Relaxed crystal structures

Ca3AuN (Pm-3m), relaxed in PBEsol:
{"group": "Pm-3m", "cell": {"a": 4.767}, "sites": [["Ca", "3c", 0, 0.5, 0.5], ["Au", "1a", 0, 0, 0], ["N", "1b", 0.5, 0.5, 0.5]]}

Ca3AuN (R-3c), relaxed in r2SCAN:
{"group": "R-3c", "cell": {"a": 6.8, "c": 16.608}, "sites": [["Ca", "18e", 0.4715, 0, 0.25], ["Au", "6a", 0, 0, 0.25], ["N", "6b", 0, 0, 0]]}

Cu3BN (P-3m1), relaxed in r2SCAN:
{"group": "P-3m1", "cell": {"a": 2.507, "c": 39.872}, "sites": [["Cu", "2d", "1/3", "2/3", 0.0261], ["Cu", "2c", 0, 0, 0.0783], ["Cu", "2d", "2/3", "1/3", 0.1304], ["Cu", "2d", "1/3", "2/3", 0.1826], ["Cu", "2c", 0, 0, 0.2345], ["Cu", "2d", "2/3", "1/3", 0.2861], ["N", "2d", "2/3", "1/3", 0.3703], ["B", "2d", "1/3", "2/3", 0.3702], ["N", "2d", "1/3", "2/3", 0.4568], ["B", "2d", "2/3", "1/3", 0.4568]]}

Na3LaN (P4/nmm), relaxed in r2SCAN:
{"group": "P4/nmm", "origin": 2, "cell": {"a": 3.727, "c": 42.652}, "sites": [["La", "2c", 0.25, 0.25, 0.0324], ["N", "2c", 0.75, 0.75, 0.0355], ["La", "2c", 0.75, 0.75, 0.0921], ["N", "2c", 0.25, 0.25, 0.089], ["Na", "2c", 0.25, 0.25, 0.1543], ["Na", "2c", 0.75, 0.75, 0.2147], ["Na", "2c", 0.25, 0.25, 0.2785], ["Na", "2c", 0.75, 0.75, 0.342], ["Na", "2c", 0.25, 0.25, 0.4053], ["Na", "2c", 0.75, 0.75, 0.4685]]}

Na3PrN (P4/nmm), relaxed in r2SCAN:
{"group": "P4/nmm", "origin": 2, "cell": {"a": 3.687, "c": 42.811}, "sites": [["Pr", "2c", 0.25, 0.25, 0.0304], ["N", "2c", 0.75, 0.75, 0.0319], ["Pr", "2c", 0.75, 0.75, 0.0889], ["N", "2c", 0.25, 0.25, 0.0891], ["Na", "2c", 0.25, 0.25, 0.1491], ["Na", "2c", 0.75, 0.75, 0.211], ["Na", "2c", 0.25, 0.25, 0.2756], ["Na", "2c", 0.75, 0.75, 0.3396], ["Na", "2c", 0.25, 0.25, 0.4039], ["Na", "2c", 0.75, 0.75, 0.468]]}

Na3LaN (P4/mmm), relaxed in r2SCAN:
{"group": "P4/mmm", "cell": {"a": 3.718, "c": 32.139}, "sites": [["La", "1a", 0, 0, 0], ["N", "1c", 0.5, 0.5, 0], ["La", "2h", 0.5, 0.5, 0.0807], ["N", "2g", 0, 0, 0.0781], ["Na", "2g", 0, 0, 0.1638], ["Na", "2h", 0.5, 0.5, 0.2447], ["Na", "2g", 0, 0, 0.3301], ["Na", "2h", 0.5, 0.5, 0.415], ["Na", "1b", 0, 0, 0.5]]}
